Relaxed surfaces of V2OTe2Zn (I-4m2)

Miller indices refer to the conventional cell with roughly a = 4.2 Å, c = 14.4 Å. A slab's termination, or an adsorbate's site, needn't be the most stable one. Unless it was free, the lattice is the bulk crystal's, which may come from another functional.

A (001) slab (4 O, 8 Te, 8 V and 4 Zn atoms, net moment 0.5 μB), relaxed in r2SCAN+rVV10 with the first 10 atoms held:
24
Lattice="4.0765 0 0 0 8.1529 0 0 0 27.6083" pbc="T T F"
O 0 0 10.961
O 0 4.076 10.961
V 0 2.038 11.095
V 0 6.115 11.095
Te 2.038 2.038 12.967
Te 2.038 6.115 12.967
Zn 2.038 0 14.641
Zn 2.038 4.076 14.641
Te 0 0 16.316
Te 0 4.076 16.316
Zn 0 2.903 7.516
Zn 0 5.25 7.516
Te 2.038 1.954 8.969
Te 2.038 6.199 8.969
V 2.038 4.076 10.8
V 2.038 0 10.877
V 0 2.041 18.296
O 2.038 2.055 18.261
V 0 6.112 18.296
O 2.038 6.098 18.261
V 2.038 0 18.423
V 2.038 4.076 18.443
Te 0 0 20.241
Te 0 4.076 20.252

A (116) slab (12 O, 24 Te, 24 V and 12 Zn atoms), relaxed in r2SCAN+rVV10:
72
Lattice="5.765 0 0 0 22.713 0 0 0 25.5671" pbc="T T F"
Te 5.665 3.933 7.422
Te 5.665 15.29 7.422
V 0.985 1.465 7.798
V 0.985 12.822 7.798
O 0.091 11.316 8.248
O 0.091 22.673 8.248
Te 0.026 8.137 8.349
Te 0.026 19.493 8.349
Zn 0.948 5.795 8.764
Zn 0.948 17.151 8.764
V 1.602 10.276 9.097
V 1.602 21.633 9.097
V 4.439 10.427 9.264
V 4.439 21.783 9.264
Te 3 1.45 9.567
Te 3 12.806 9.567
Zn 4.56 3.593 9.741
Zn 4.56 14.949 9.741
O 2.92 9.239 9.977
O 2.92 20.596 9.977
Te 2.981 5.704 10.322
Te 2.981 17.06 10.322
V 4.371 8.061 10.816
V 4.371 19.418 10.816
V 1.426 8.202 11.012
V 1.426 19.559 11.012
Zn 1.509 1.331 11.695
Te 5.761 10.504 11.661
Zn 1.509 12.687 11.695
Te 5.761 21.86 11.661
O 0.005 6.954 11.79
O 0.005 18.31 11.79
Te 5.758 3.474 12.132
Te 5.758 14.83 12.132
V 1.457 5.786 12.67
V 1.457 17.142 12.67
V 4.339 5.953 12.897
V 4.339 17.309 12.897
Te 2.876 8.265 13.435
Te 2.876 19.622 13.435
O 2.888 4.785 13.777
O 2.888 16.141 13.777
Te 2.878 1.235 13.906
Zn 4.392 10.408 13.872
Te 2.878 12.591 13.906
Zn 4.392 21.764 13.872
V 4.308 3.536 14.555
V 4.308 14.893 14.555
V 1.488 3.677 14.751
V 1.488 15.034 14.751
Te 0.099 6.035 15.245
Te 0.099 17.391 15.245
O 0.037 2.499 15.59
O 0.038 13.856 15.59
Zn 1.678 8.146 15.826
Zn 1.678 19.502 15.826
Te 0.118 10.289 16
Te 0.118 21.645 16
V 1.556 1.312 16.303
V 1.556 12.668 16.303
V 4.484 1.462 16.47
V 4.484 12.819 16.47
Zn 3.83 5.944 16.803
Zn 3.83 17.3 16.803
Te 2.908 3.602 17.218
Te 2.908 14.958 17.218
O 2.974 0.423 17.319
O 2.974 11.779 17.319
V 3.867 10.273 17.769
V 3.867 21.63 17.769
Te 2.782 7.805 18.145
Te 2.782 19.162 18.145
